Relaxed structures: Ti5In11

In Ti5In11, one In atom in 22 (site 6 of 7) was replaced by Zn or Ge. All runs used one cell of 32 atoms, in which the atoms and the lattice relaxed.

Zn substituting for In (site 6 of 7) in Ti5In11 (P4mm), 1 in 22, relaxed in r2SCAN:
32
Lattice="-4.226 4.2359 0 -4.226 -4.2359 0 4.226 0 18.0757" pbc="T T T"
Ti -4.219 0 0.023
Ti -0.007 0 0.023
In -4.226 -2.118 2.196
In -6.339 0 2.202
In -2.113 0 2.191
In -4.226 2.118 2.196
Ti -4.228 0 4.436
Ti 0.002 0 4.436
In -2.113 -2.108 4.512
In -2.113 2.108 4.512
In -4.226 -2.118 6.827
In -6.339 0 6.798
In -4.226 2.118 6.827
In -2.113 0 6.852
Ti -4.264 0 8.825
Ti 0.039 0 8.825
Ti -2.113 -2.162 9.008
Ti -2.113 2.162 9.008
Zn 2.113 0 10.907
In 0 -2.118 10.976
In -2.113 0 10.966
In 0 2.118 10.976
Ti -2.113 -2.093 13.234
In -4.308 0 13.168
In 0.082 0 13.168
Ti -2.113 2.093 13.234
In 0 -2.118 15.584
In -2.113 0 15.558
In 2.113 0 15.626
In 0 2.118 15.584
In -2.113 -2.102 17.935
In -2.113 2.102 17.935

Zn substituting for In (site 6 of 7) in Ti5In11 (P4mm), 1 in 22, relaxed in PBEsol:
32
Lattice="-4.192 4.201 0 -4.192 -4.201 0 4.192 0 17.9252" pbc="T T T"
Ti -4.184 0 0.019
Ti -0.008 0 0.019
In -4.192 -2.1 2.179
In -6.288 0 2.185
In -2.096 0 2.173
In -4.192 2.1 2.179
Ti -4.195 0 4.408
Ti 0.003 0 4.408
In -2.096 -2.089 4.478
In -2.096 2.089 4.478
In -6.288 0 6.742
In -4.192 -2.1 6.774
In -2.096 0 6.803
In -4.192 2.1 6.774
Ti -4.234 0 8.757
Ti 0.042 0 8.757
Ti -2.096 -2.148 8.933
Ti -2.096 2.148 8.933
Zn 2.096 0 10.822
In 0 -2.1 10.884
In -2.096 0 10.869
In 0 2.1 10.884
Ti -2.096 -2.074 13.115
In -4.272 0 13.06
In 0.08 0 13.06
Ti -2.096 2.074 13.115
In 0 -2.1 15.45
In -2.096 0 15.422
In 0 2.1 15.45
In 2.096 0 15.49
In -2.096 -2.084 17.78
In -2.096 2.084 17.78

Ge substituting for In (site 6 of 7) in Ti5In11 (P4mm), 1 in 22, relaxed in r2SCAN:
32
Lattice="-4.25 4.2304 0 -4.25 -4.2304 0 4.25 0 18.0331" pbc="T T T"
In -4.25 -2.115 2.187
In -6.375 0 2.188
In -2.125 0 2.185
In -4.25 2.115 2.187
Ti -4.249 0 4.431
Ti -0.001 0 4.431
In -2.125 -2.107 4.5
In -2.125 2.107 4.5
In -4.25 -2.115 6.809
In -6.375 0 6.779
In -2.125 0 6.845
In -4.25 2.115 6.809
Ti -4.287 0 8.805
Ti 0.037 0 8.805
Ti -2.125 -2.172 8.992
Ti -2.125 2.172 8.992
Ge 2.125 0 10.822
In 0 -2.115 10.95
In -2.125 0 10.921
In 0 2.115 10.95
Ti -2.125 -2.191 13.121
Ti -2.125 2.191 13.121
In -4.212 0 13.232
In -0.038 0 13.232
In 0 -2.115 15.571
In -2.125 0 15.584
In 2.125 0 15.551
In 0 2.115 15.571
In -2.125 -2.121 17.916
In -2.125 2.121 17.916
Ti -4.248 0 18.02
Ti -0.002 0 18.02

Ge substituting for In (site 6 of 7) in Ti5In11 (P4mm), 1 in 22, relaxed in PBEsol:
32
Lattice="-4.2204 4.1943 0 -4.2204 -4.1943 0 4.2204 0 17.8736" pbc="T T T"
In -4.22 -2.097 2.168
In -6.331 0 2.168
In -2.11 0 2.166
In -4.22 2.097 2.168
Ti -4.218 0 4.399
Ti -0.002 0 4.399
In -2.11 -2.089 4.464
In -2.11 2.089 4.464
In -6.331 0 6.725
In -4.22 -2.097 6.753
In -2.11 0 6.791
In -4.22 2.097 6.753
Ti -4.253 0 8.734
Ti 0.032 0 8.734
Ti -2.11 -2.162 8.916
Ti -2.11 2.162 8.916
Ge 2.11 0 10.749
In 0 -2.097 10.85
In -2.11 0 10.818
In 0 2.097 10.85
Ti -2.11 -2.188 12.988
Ti -2.11 2.188 12.988
In -4.172 0 13.114
In -0.049 0 13.114
In 0 -2.097 15.429
In -2.11 0 15.444
In 2.11 0 15.404
In 0 2.097 15.429
In -2.11 -2.105 17.752
In -2.11 2.105 17.752
Ti -4.216 0 17.857
Ti -0.005 0 17.857
